Relaxed structures from a DFT study of Al on Rh's site at the 1/2⟨110⟩ edge dislocation in Rh (Fm-3m)

They can include metastable forms and reference structures, such as a clean host or a free molecule. Learned potentials proposed many of the starting structures, and made any amorphous part.

The defect in the dipole's cell (AlRh743), relaxed in PBEsol with the first 502 atoms held:
744
Lattice="41.6992 0 0 0.0692 26.1953 2.3156 0 0 9.2623" pbc="T T T"
Rh 16.78 1.034 0.742
Rh 36.153 1.019 0.745
Rh 14 1.176 0.719
Rh 38.925 1.153 0.724
Rh 0.006 1.285 0.7
Rh 11.214 1.309 0.691
Rh 2.791 1.379 0.671
Rh 5.601 1.407 0.656
Rh 8.422 1.389 0.664
Rh 22.491 7.32 0.716
Rh 25.157 7.276 0.715
Rh 27.825 7.275 0.715
Rh 30.493 7.317 0.715
Rh 19.832 7.403 0.717
Rh 33.156 7.396 0.716
Rh 17.188 7.516 0.725
Rh 35.806 7.503 0.72
Rh 38.43 7.634 0.739
Rh 22.314 0.795 0.788
Rh 19.55 0.901 0.766
Rh 14.578 7.658 0.751
Rh 12.017 7.824 0.811
Rh 41.007 7.792 0.788
Rh 1.848 7.905 0.868
Rh 4.384 7.889 0.949
Rh 9.481 7.899 0.9
Rh 6.939 7.875 0.963
Rh 7.033 3.547 1.344
Rh 12.718 3.399 1.441
Rh 1.308 3.503 1.411
Rh 9.903 3.521 1.391
Rh 4.162 3.551 1.354
Rh 23.738 2.932 1.529
Rh 26.478 2.904 1.532
Rh 29.216 2.93 1.529
Rh 20.998 3.008 1.517
Rh 31.953 3.004 1.519
Rh 18.252 3.119 1.499
Rh 34.696 3.109 1.502
Rh 37.447 3.234 1.481
Rh 15.493 3.253 1.474
Rh 40.213 3.371 1.452
Rh 21.224 9.548 1.485
Rh 18.597 9.649 1.496
Rh 15.987 9.783 1.515
Rh 37.022 9.764 1.509
Rh 13.395 9.936 1.548
Rh 39.62 9.91 1.537
Rh 16.181 16.405 1.539
Rh 0.509 10.043 1.577
Rh 3.093 10.103 1.615
Rh 5.663 10.103 1.632
Rh 8.229 10.099 1.623
Rh 10.809 10.058 1.59
Rh 13.569 16.535 1.557
Rh 0.388 16.619 1.567
Rh 10.941 16.633 1.568
Rh 3.026 16.684 1.574
Rh 5.665 16.708 1.577
Rh 8.304 16.691 1.575
Rh 5.607 5.671 1.94
Rh 2.731 5.662 2.002
Rh 8.459 5.662 1.965
Rh 11.401 5.601 2.108
Rh 16.992 5.339 2.244
Rh 35.967 5.327 2.25
Rh 14.24 5.472 2.208
Rh 38.702 5.452 2.223
Rh 41.498 5.583 2.156
Rh 7.062 25.436 2.25
Rh 22.426 5.138 2.272
Rh 25.132 5.09 2.277
Rh 27.836 5.09 2.277
Rh 30.541 5.136 2.273
Rh 19.714 5.225 2.262
Rh 33.25 5.219 2.264
Rh 19.958 11.789 2.258
Rh 17.351 11.916 2.278
Rh 38.263 12.043 2.299
Rh 14.754 12.065 2.305
Rh 12.157 12.201 2.336
Rh 40.862 12.181 2.328
Rh 17.592 18.531 2.305
Rh 14.976 18.669 2.328
Rh 1.667 18.846 2.336
Rh 12.33 18.779 2.334
Rh 40.704 18.763 2.335
Rh 4.334 18.893 2.336
Rh 7.002 18.897 2.336
Rh 9.669 18.858 2.336
Rh 18.145 25.012 2.33
Rh 37.693 25.135 2.309
Rh 15.367 25.154 2.306
Rh 12.598 25.284 2.283
Rh 40.458 25.262 2.287
Rh 1.52 25.368 2.266
Rh 4.286 25.429 2.251
Rh 9.834 25.385 2.261
Rh 1.765 12.274 2.36
Rh 4.365 12.309 2.383
Rh 6.959 12.308 2.386
Rh 9.555 12.281 2.368
Rh 15.391 1.105 3.046
Rh 37.538 1.086 3.05
Rh 12.607 1.247 3.021
Rh 40.314 1.221 3.028
Rh 1.398 1.339 3
Rh 4.191 1.401 2.976
Rh 7.014 1.404 2.972
Rh 9.82 1.358 2.991
Rh 23.824 7.293 3.031
Rh 26.491 7.27 3.03
Rh 29.16 7.291 3.031
Rh 21.16 7.357 3.032
Rh 31.826 7.352 3.031
Rh 34.484 7.447 3.033
Rh 18.507 7.456 3.035
Rh 15.878 7.583 3.05
Rh 37.122 7.566 3.042
Rh 20.932 0.843 3.093
Rh 18.166 0.966 3.069
Rh 13.291 7.742 3.093
Rh 39.725 7.71 3.074
Rh 0.58 7.864 3.14
Rh 18.713 14.05 3.051
Rh 16.117 14.2 3.079
Rh 13.514 14.338 3.102
Rh 39.507 14.319 3.099
Rh 0.423 14.427 3.116
Rh 10.9 14.44 3.12
Rh 3.044 14.491 3.131
Rh 5.663 14.512 3.139
Rh 8.281 14.496 3.134
Rh 16.527 20.783 3.133
Rh 13.798 20.905 3.111
Rh 0.26 20.987 3.099
Rh 11.084 21.003 3.098
Rh 2.967 21.057 3.092
Rh 5.671 21.086 3.089
Rh 8.376 21.067 3.091
Rh 3.115 7.908 3.229
Rh 10.748 7.88 3.169
Rh 5.66 7.875 3.282
Rh 8.213 7.888 3.255
Rh 2.727 3.541 3.696
Rh 5.598 3.55 3.658
Rh 8.47 3.543 3.677
Rh 11.318 3.47 3.736
Rh 25.108 2.911 3.847
Rh 27.847 2.91 3.847
Rh 22.369 2.965 3.84
Rh 30.584 2.962 3.841
Rh 19.627 3.06 3.824
Rh 33.324 3.054 3.827
Rh 16.875 3.184 3.803
Rh 36.07 3.17 3.808
Rh 14.108 3.325 3.774
Rh 38.828 3.302 3.783
Rh 41.604 3.441 3.75
Rh 22.541 9.511 3.796
Rh 19.909 9.594 3.805
Rh 17.29 9.713 3.82
Rh 35.717 9.698 3.815
Rh 38.323 9.835 3.837
Rh 14.689 9.859 3.846
Rh 17.48 16.331 3.841
Rh 1.567 23.199 3.843
Rh 9.782 23.215 3.841
Rh 4.304 23.256 3.836
Rh 7.043 23.263 3.835
Rh 12.102 10.006 3.884
Rh 40.914 9.983 3.872
Rh 1.802 10.084 3.913
Rh 4.38 10.106 3.942
Rh 6.945 10.101 3.946
Rh 9.517 10.087 3.924
Rh 14.877 16.474 3.865
Rh 12.256 16.589 3.879
Rh 40.77 16.573 3.879
Rh 1.706 16.656 3.886
Rh 4.346 16.701 3.892
Rh 6.985 16.704 3.892
Rh 9.623 16.667 3.887
Rh 18.038 22.864 3.904
Rh 15.274 23.003 3.876
Rh 12.524 23.124 3.856
Rh 40.526 23.104 3.858
Rh 9.921 5.642 4.338
Rh 4.181 5.672 4.271
Rh 7.027 5.668 4.258
Rh 1.252 5.631 4.398
Rh 15.623 5.404 4.545
Rh 12.839 5.542 4.488
Rh 40.089 5.519 4.515
Rh 23.779 5.109 4.591
Rh 26.484 5.084 4.593
Rh 29.188 5.107 4.591
Rh 21.071 5.178 4.583
Rh 31.895 5.173 4.585
Rh 18.355 5.279 4.57
Rh 34.607 5.27 4.573
Rh 37.33 5.388 4.554
Rh 18.653 11.848 4.583
Rh 16.052 11.989 4.606
Rh 13.456 12.138 4.636
Rh 39.562 12.115 4.629
Rh 16.289 18.604 4.635
Rh 13.655 18.728 4.648
Rh 16.755 25.083 4.633
Rh 13.981 25.221 4.61
Rh 39.076 25.2 4.614
Rh 0.14 25.319 4.592
Rh 11.216 25.34 4.587
Rh 2.901 25.405 4.573
Rh 5.673 25.44 4.565
Rh 8.449 25.417 4.569
Rh 0.464 12.235 4.659
Rh 10.856 12.248 4.668
Rh 3.066 12.298 4.689
Rh 5.662 12.311 4.703
Rh 8.256 12.3 4.695
Rh 0.334 18.808 4.651
Rh 11.001 18.823 4.651
Rh 3 18.874 4.652
Rh 5.669 18.9 4.652
Rh 8.336 18.883 4.652
Rh 19.538 24.941 4.658
Rh 0.006 1.285 5.331
Rh 11.214 1.309 5.322
Rh 2.791 1.379 5.302
Rh 5.601 1.407 5.287
Rh 8.422 1.389 5.295
Rh 22.491 7.32 5.347
Rh 25.157 7.276 5.346
Rh 27.825 7.275 5.346
Rh 30.493 7.317 5.347
Rh 19.832 7.403 5.348
Rh 33.156 7.396 5.347
Rh 22.314 0.795 5.419
Rh 19.55 0.901 5.397
Rh 16.78 1.034 5.373
Rh 36.153 1.019 5.376
Rh 14 1.176 5.35
Rh 38.925 1.153 5.355
Rh 17.188 7.516 5.356
Rh 35.806 7.503 5.351
Rh 38.43 7.634 5.37
Rh 14.578 7.658 5.382
Rh 12.017 7.824 5.443
Rh 41.007 7.792 5.419
Rh 17.415 14.124 5.381
Rh 14.817 14.272 5.407
Rh 12.208 14.394 5.427
Rh 40.813 14.378 5.423
Rh 1.733 14.465 5.44
Rh 9.59 14.474 5.443
Rh 15.16 20.847 5.436
Rh 40.603 20.94 5.42
Rh 1.614 21.026 5.41
Rh 9.729 21.04 5.409
Rh 12.44 20.958 5.419
Rh 4.32 21.077 5.406
Rh 7.023 21.083 5.405
Rh 1.848 7.905 5.5
Rh 9.481 7.899 5.531
Rh 4.354 14.506 5.452
Rh 6.972 14.509 5.454
Rh 17.906 20.715 5.468
Rh 4.384 7.889 5.58
Rh 6.939 7.875 5.594
Rh 1.308 3.503 6.042
Rh 7.033 3.547 5.975
Rh 9.903 3.521 6.022
Rh 4.162 3.551 5.985
Rh 20.998 3.008 6.148
Rh 18.252 3.119 6.13
Rh 34.696 3.109 6.133
Rh 37.447 3.234 6.112
Rh 15.493 3.252 6.105
Rh 12.718 3.399 6.072
Rh 40.213 3.371 6.083
Rh 21.224 9.548 6.116
Rh 18.597 9.649 6.127
Rh 15.987 9.783 6.147
Rh 37.022 9.764 6.14
Rh 5.673 23.266 6.15
Rh 23.738 2.932 6.16
Rh 26.478 2.904 6.163
Rh 29.216 2.93 6.161
Rh 31.953 3.004 6.15
Rh 13.395 9.936 6.179
Rh 39.62 9.91 6.169
Rh 0.509 10.043 6.208
Rh 3.093 10.103 6.246
Rh 10.809 10.058 6.221
Rh 16.181 16.405 6.17
Rh 13.569 16.535 6.188
Rh 0.388 16.619 6.198
Rh 10.941 16.633 6.199
Rh 3.026 16.684 6.205
Rh 5.665 16.708 6.208
Rh 8.304 16.691 6.206
Rh 16.654 22.935 6.205
Rh 39.153 23.047 6.183
Rh 13.897 23.066 6.181
Rh 0.198 23.155 6.166
Rh 2.935 23.233 6.154
Rh 8.413 23.245 6.153
Rh 11.152 23.174 6.163
Rh 5.663 10.103 6.263
Rh 8.229 10.099 6.254
Rh 2.731 5.662 6.633
Rh 5.607 5.671 6.571
Rh 8.459 5.662 6.597
Rh 11.401 5.601 6.739
Rh 14.24 5.472 6.839
Rh 41.498 5.583 6.787
Rh 22.426 5.138 6.903
Rh 25.132 5.09 6.908
Rh 27.836 5.09 6.908
Rh 30.541 5.136 6.904
Rh 19.714 5.225 6.893
Rh 33.25 5.219 6.895
Rh 16.992 5.339 6.875
Rh 35.967 5.327 6.881
Rh 38.702 5.452 6.854
Rh 19.958 11.789 6.889
Rh 17.351 11.916 6.909
Rh 38.263 12.043 6.93
Rh 14.754 12.065 6.936
Rh 17.592 18.531 6.936
Rh 37.693 25.135 6.94
Rh 15.367 25.154 6.937
Rh 12.598 25.284 6.914
Rh 40.458 25.262 6.919
Rh 1.52 25.368 6.897
Rh 4.286 25.429 6.883
Rh 7.062 25.436 6.881
Rh 9.834 25.385 6.892
Rh 12.157 12.201 6.967
Rh 40.862 12.181 6.959
Rh 1.765 12.274 6.991
Rh 4.365 12.309 7.014
Rh 6.959 12.308 7.017
Rh 9.555 12.281 6.999
Rh 14.976 18.669 6.959
Rh 1.667 18.846 6.967
Rh 12.33 18.779 6.965
Rh 40.704 18.763 6.967
Rh 4.334 18.893 6.967
Rh 7.002 18.897 6.967
Rh 9.669 18.858 6.967
Rh 18.145 25.012 6.961
Rh 1.398 1.339 7.631
Rh 4.191 1.401 7.607
Rh 7.014 1.404 7.603
Rh 9.82 1.358 7.622
Rh 20.932 0.843 7.724
Rh 18.166 0.966 7.7
Rh 15.391 1.105 7.677
Rh 37.538 1.086 7.681
Rh 12.607 1.247 7.652
Rh 40.314 1.221 7.659
Rh 23.824 7.293 7.662
Rh 26.491 7.27 7.661
Rh 29.16 7.291 7.662
Rh 21.16 7.357 7.663
Rh 31.826 7.352 7.662
Rh 34.484 7.447 7.663
Rh 18.507 7.456 7.666
Rh 15.878 7.583 7.681
Rh 37.122 7.566 7.673
Rh 13.291 7.742 7.723
Rh 39.725 7.71 7.705
Rh 18.713 14.05 7.682
Rh 16.117 14.2 7.711
Rh 13.514 14.338 7.733
Rh 39.507 14.319 7.73
Rh 0.423 14.427 7.747
Rh 13.798 20.905 7.742
Rh 0.26 20.987 7.73
Rh 11.084 21.003 7.729
Rh 2.967 21.057 7.723
Rh 5.671 21.086 7.721
Rh 8.376 21.067 7.722
Rh 0.58 7.864 7.771
Rh 10.748 7.88 7.8
Rh 10.9 14.44 7.751
Rh 3.044 14.491 7.762
Rh 5.663 14.512 7.77
Rh 8.281 14.496 7.765
Rh 16.527 20.783 7.764
Rh 3.115 7.909 7.86
Rh 5.66 7.875 7.913
Rh 8.213 7.888 7.885
Rh 2.727 3.541 8.327
Rh 5.598 3.55 8.288
Rh 8.47 3.543 8.308
Rh 16.874 3.183 8.434
Rh 36.07 3.17 8.439
Rh 14.108 3.325 8.405
Rh 38.828 3.302 8.414
Rh 41.604 3.441 8.381
Rh 11.318 3.469 8.366
Rh 22.541 9.511 8.427
Rh 19.909 9.594 8.436
Rh 35.717 9.698 8.446
Rh 25.108 2.911 8.478
Rh 27.847 2.91 8.478
Rh 22.369 2.965 8.471
Rh 30.584 2.962 8.472
Rh 19.627 3.06 8.455
Rh 33.324 3.054 8.457
Rh 17.29 9.713 8.451
Rh 38.323 9.835 8.468
Rh 14.689 9.859 8.477
Rh 12.102 10.006 8.515
Rh 40.914 9.983 8.503
Rh 1.802 10.084 8.544
Rh 17.48 16.331 8.471
Rh 14.877 16.474 8.496
Rh 12.256 16.589 8.51
Rh 40.77 16.573 8.51
Rh 1.706 16.656 8.517
Rh 4.346 16.701 8.523
Rh 6.985 16.704 8.523
Rh 9.623 16.667 8.518
Rh 18.038 22.864 8.535
Rh 15.274 23.003 8.507
Rh 12.524 23.124 8.487
Rh 40.526 23.104 8.489
Rh 1.567 23.199 8.474
Rh 9.782 23.215 8.472
Rh 4.304 23.256 8.467
Rh 7.043 23.263 8.466
Rh 4.38 10.106 8.573
Rh 6.945 10.101 8.577
Rh 9.517 10.087 8.555
Rh 4.181 5.672 8.902
Rh 7.027 5.668 8.889
Rh 1.251 5.631 9.029
Rh 9.921 5.642 8.969
Rh 12.839 5.542 9.119
Rh 40.089 5.519 9.145
Rh 23.779 5.109 9.221
Rh 26.484 5.084 9.224
Rh 29.188 5.107 9.222
Rh 21.071 5.178 9.214
Rh 31.895 5.173 9.216
Rh 18.355 5.279 9.201
Rh 34.607 5.27 9.204
Rh 15.623 5.404 9.176
Rh 37.33 5.388 9.185
Rh 18.653 11.848 9.214
Rh 16.052 11.989 9.237
Rh 13.981 25.221 9.241
Rh 39.076 25.2 9.245
Rh 0.14 25.319 9.223
Rh 11.216 25.34 9.218
Rh 2.901 25.405 9.204
Rh 5.673 25.44 9.196
Rh 8.449 25.417 9.2
Rh 13.456 12.138 9.266
Rh 39.562 12.115 9.259
Rh 0.464 12.235 9.29
Rh 10.856 12.248 9.299
Rh 3.066 12.298 9.32
Rh 5.662 12.311 9.334
Rh 8.256 12.3 9.326
Rh 16.289 18.604 9.266
Rh 13.655 18.728 9.279
Rh 0.334 18.808 9.282
Rh 11.001 18.823 9.282
Rh 3 18.874 9.282
Rh 5.669 18.9 9.283
Rh 8.336 18.883 9.282
Rh 19.538 24.941 9.289
Rh 16.755 25.083 9.264
Rh 17.415 14.124 10.012
Rh 14.817 14.272 10.038
Rh 1.614 21.026 10.041
Rh 9.729 21.04 10.04
Rh 12.44 20.958 10.05
Rh 4.32 21.078 10.036
Rh 7.023 21.083 10.036
Rh 12.208 14.394 10.057
Rh 40.813 14.378 10.054
Rh 1.733 14.465 10.071
Rh 4.354 14.506 10.083
Rh 6.972 14.509 10.085
Rh 9.59 14.474 10.074
Rh 17.906 20.715 10.099
Rh 15.16 20.847 10.066
Rh 40.603 20.94 10.051
Rh 16.654 22.935 10.836
Rh 39.153 23.047 10.813
Rh 13.897 23.066 10.812
Rh 0.198 23.155 10.796
Rh 2.935 23.233 10.785
Rh 8.413 23.245 10.784
Rh 11.152 23.174 10.794
Rh 5.673 23.266 10.781
Rh 25.089 0.734 0.797
Rh 27.863 0.734 0.798
Rh 30.629 0.791 0.785
Rh 33.388 0.893 0.765
Rh 23.948 16.076 1.427
Rh 26.52 16.067 1.42
Rh 29.082 16.06 1.443
Rh 23.859 9.484 1.477
Rh 26.498 9.46 1.475
Rh 29.138 9.479 1.478
Rh 31.777 9.538 1.485
Rh 34.408 9.638 1.493
Rh 21.364 16.123 1.465
Rh 31.659 16.108 1.479
Rh 34.245 16.247 1.517
Rh 18.777 16.254 1.506
Rh 36.842 16.39 1.546
Rh 39.456 16.519 1.559
Rh 25.249 18.292 2.085
Rh 27.812 18.295 2.064
Rh 22.576 11.704 2.241
Rh 25.194 11.662 2.23
Rh 27.811 11.656 2.231
Rh 30.434 11.691 2.245
Rh 30.34 18.222 2.222
Rh 22.7 18.272 2.16
Rh 20.162 18.365 2.247
Rh 33.053 11.777 2.261
Rh 35.663 11.902 2.279
Rh 32.859 18.362 2.273
Rh 35.434 18.52 2.321
Rh 38.055 18.652 2.334
Rh 32.139 24.868 2.35
Rh 34.922 25.002 2.329
Rh 23.721 24.787 2.382
Rh 26.545 24.756 2.388
Rh 29.356 24.778 2.378
Rh 20.932 24.876 2.355
Rh 21.312 13.932 3.017
Rh 23.913 13.874 2.989
Rh 26.508 13.857 2.981
Rh 29.103 13.852 3.004
Rh 31.705 13.918 3.027
Rh 26.475 0.729 3.115
Rh 23.7 0.758 3.109
Rh 29.247 0.756 3.109
Rh 32.009 0.838 3.091
Rh 34.77 0.955 3.07
Rh 34.305 14.04 3.056
Rh 36.903 14.184 3.081
Rh 36.525 20.768 3.132
Rh 39.247 20.887 3.111
Rh 19.302 20.645 3.18
Rh 33.764 20.635 3.173
Rh 22.201 20.537 3.319
Rh 30.894 20.521 3.286
Rh 25.105 20.503 3.41
Rh 27.971 20.491 3.402
Rh 25.229 16.068 3.736
Rh 27.792 16.061 3.744
Rh 25.178 9.467 3.791
Rh 27.818 9.464 3.792
Rh 30.458 9.502 3.798
Rh 33.094 9.584 3.804
Rh 22.655 16.087 3.761
Rh 30.368 16.066 3.783
Rh 20.069 16.18 3.802
Rh 32.953 16.171 3.817
Rh 35.542 16.319 3.85
Rh 38.147 16.457 3.869
Rh 20.824 22.718 3.938
Rh 32.245 22.713 3.933
Rh 35.023 22.853 3.902
Rh 37.781 22.986 3.877
Rh 23.663 22.63 3.994
Rh 26.544 22.614 4.013
Rh 29.42 22.615 3.983
Rh 23.961 18.277 4.427
Rh 26.509 18.297 4.387
Rh 23.885 11.678 4.55
Rh 26.502 11.654 4.544
Rh 29.058 18.25 4.453
Rh 21.428 18.3 4.52
Rh 21.266 11.741 4.565
Rh 29.122 11.672 4.552
Rh 31.744 11.728 4.569
Rh 34.359 11.836 4.585
Rh 36.963 11.972 4.604
Rh 31.594 18.293 4.552
Rh 18.882 18.449 4.596
Rh 34.142 18.444 4.618
Rh 36.74 18.589 4.644
Rh 36.309 25.069 4.634
Rh 39.377 18.711 4.651
Rh 22.325 24.823 4.685
Rh 25.132 24.765 4.703
Rh 27.954 24.76 4.702
Rh 30.749 24.817 4.68
Rh 33.531 24.934 4.655
Rh 22.613 13.896 5.318
Rh 25.21 13.863 5.297
Rh 27.803 13.853 5.305
Rh 30.405 13.881 5.331
Rh 20.012 13.984 5.349
Rh 25.086 0.738 5.429
Rh 27.863 0.736 5.429
Rh 30.628 0.791 5.417
Rh 33.388 0.894 5.396
Rh 33.006 13.975 5.357
Rh 35.603 14.114 5.386
Rh 38.204 14.254 5.406
Rh 37.887 20.829 5.437
Rh 32.353 20.575 5.534
Rh 35.152 20.704 5.464
Rh 20.727 20.582 5.55
Rh 23.679 20.51 5.702
Rh 26.536 20.5 5.729
Rh 29.403 20.495 5.684
Rh 23.86 9.486 6.109
Rh 26.497 9.461 6.106
Rh 29.138 9.48 6.109
Rh 31.778 9.539 6.116
Rh 34.407 9.64 6.125
Rh 21.362 16.123 6.096
Rh 23.944 16.074 6.062
Rh 26.509 16.062 6.056
Rh 29.077 16.056 6.073
Rh 31.659 16.112 6.118
Rh 18.776 16.253 6.138
Rh 34.241 16.248 6.154
Rh 36.841 16.391 6.177
Rh 39.456 16.519 6.191
Rh 19.427 22.79 6.235
Rh 33.637 22.784 6.232
Rh 36.403 22.921 6.204
Rh 25.104 22.624 6.328
Rh 27.979 22.616 6.324
Rh 30.834 22.649 6.274
Rh 22.235 22.658 6.279
Rh 25.24 18.295 6.713
Rh 27.786 18.281 6.707
Rh 30.3 18.245 6.827
Rh 22.695 18.273 6.787
Rh 22.576 11.705 6.872
Rh 25.196 11.668 6.863
Rh 27.813 11.655 6.863
Rh 30.432 11.689 6.877
Rh 33.051 11.783 6.894
Rh 35.662 11.903 6.91
Rh 20.16 18.366 6.877
Rh 32.838 18.368 6.91
Rh 35.428 18.521 6.946
Rh 38.052 18.653 6.965
Rh 23.723 24.786 7.011
Rh 26.543 24.763 7.021
Rh 29.357 24.78 7.009
Rh 20.932 24.876 6.986
Rh 32.14 24.87 6.982
Rh 34.921 25.001 6.96
Rh 26.503 13.848 7.612
Rh 21.312 13.933 7.648
Rh 23.912 13.876 7.621
Rh 29.101 13.865 7.629
Rh 26.476 0.728 7.746
Rh 23.7 0.759 7.741
Rh 29.247 0.756 7.74
Rh 32.008 0.838 7.722
Rh 34.771 0.955 7.701
Rh 31.708 13.91 7.655
Rh 34.305 14.043 7.689
Rh 36.903 14.184 7.712
Rh 39.247 20.887 7.743
Rh 19.301 20.646 7.812
Rh 33.763 20.635 7.805
Rh 36.523 20.768 7.763
Rh 22.202 20.538 7.948
Rh 30.898 20.522 7.914
Rh 25.122 20.503 8.045
Rh 27.94 20.494 8.039
Rh 25.179 9.467 8.422
Rh 27.818 9.465 8.422
Rh 30.458 9.503 8.428
Rh 33.094 9.584 8.435
Rh 22.656 16.087 8.391
Rh 25.235 16.075 8.368
Rh 27.803 16.066 8.375
Rh 30.364 16.057 8.411
Rh 20.071 16.182 8.434
Rh 32.944 16.181 8.45
Rh 35.54 16.319 8.48
Rh 38.146 16.458 8.501
Rh 35.021 22.854 8.533
Rh 37.78 22.986 8.508
Rh 23.667 22.63 8.623
Rh 29.414 22.604 8.621
Rh 20.824 22.717 8.569
Rh 32.241 22.715 8.566
Rh 26.533 22.63 8.654
Rh 26.543 18.299 9.026
Rh 23.967 18.281 9.06
Al 29.051 18.285 9.059
Rh 21.266 11.741 9.196
Rh 23.885 11.679 9.182
Rh 26.503 11.654 9.177
Rh 29.123 11.675 9.185
Rh 31.744 11.727 9.202
Rh 34.36 11.836 9.217
Rh 36.964 11.971 9.235
Rh 21.439 18.301 9.15
Rh 31.536 18.297 9.2
Rh 34.131 18.448 9.247
Rh 18.887 18.451 9.227
Rh 36.726 18.59 9.276
Rh 39.371 18.711 9.282
Rh 22.325 24.823 9.315
Rh 25.127 24.77 9.336
Rh 27.958 24.762 9.332
Rh 30.748 24.816 9.311
Rh 33.533 24.935 9.286
Rh 36.309 25.069 9.265
Rh 22.614 13.898 9.949
Rh 25.213 13.864 9.928
Rh 27.805 13.858 9.934
Rh 30.403 13.882 9.959
Rh 20.012 13.985 9.981
Rh 33.005 13.974 9.987
Rh 35.603 14.112 10.016
Rh 38.204 14.254 10.037
Rh 35.151 20.704 10.096
Rh 37.887 20.828 10.066
Rh 20.727 20.581 10.181
Rh 32.365 20.573 10.162
Rh 23.669 20.511 10.33
Rh 29.428 20.455 10.305
Rh 26.527 20.503 10.368
Rh 36.403 22.921 10.836
Rh 27.988 22.608 10.947
Rh 30.84 22.648 10.901
Rh 22.235 22.66 10.91
Rh 19.428 22.79 10.866
Rh 33.639 22.784 10.864
Rh 25.097 22.622 10.961
